Relaxed structures from a DFT study of a 5-layer stack of BN in Ab Bc Ab Ca Ac stacking; sites lettered from the bottom, anions in capitals

They can include metastable forms, forms that only their symmetry keeps from distorting, and reference structures, such as a clean host or a free molecule. Many lattices were held, and may come from another functional.

A free-standing sheet (5 B and 5 N atoms), relaxed in r2SCAN+rVV10:
10
Lattice="2.1632 -1.2489 0 2.1632 1.2489 0 0 0 27" pbc="T T F"
N 0 0 6.958
B 1.442 0 6.96
N 1.442 0 10.236
B 2.884 0 10.236
N 0 0 13.499
B 1.442 0 13.499
B 0 0 16.761
N 2.884 0 16.761
N 0 0 20.047
B 2.884 0 20.045

A free-standing sheet (5 B and 5 N atoms), relaxed in rev-vdW-DF2:
10
Lattice="2.1726 -1.2544 0 2.1726 1.2544 0 0 0 27" pbc="T T F"
N 0 0 6.965
B 1.448 0 6.967
N 1.448 0 10.237
B 2.897 0 10.238
N 0 0 13.499
B 1.448 0 13.498
B 0 0 16.757
N 2.897 0 16.757
N 0 0 20.042
B 2.897 0 20.041

A free-standing sheet (5 B and 5 N atoms), relaxed in optB86b-vdW:
10
Lattice="2.1739 -1.2551 0 2.1739 1.2551 0 0 0 27" pbc="T T F"
N 0 0 6.99
B 1.449 0 6.992
N 1.449 0 10.249
B 2.899 0 10.249
N 0 0 13.499
B 1.449 0 13.498
B 0 0 16.745
N 2.899 0 16.745
N 0 0 20.017
B 2.899 0 20.015

A free-standing sheet (5 B and 5 N atoms), relaxed in LDA:
10
Lattice="2.156 -1.2447 0 2.156 1.2447 0 0 0 27" pbc="T T F"
N 0 0 7.038
B 1.437 0 7.04
N 1.437 0 10.265
B 2.875 0 10.265
N 0 0 13.498
B 1.437 0 13.497
B 0 0 16.726
N 2.875 0 16.726
N 0 0 19.974
B 2.875 0 19.972
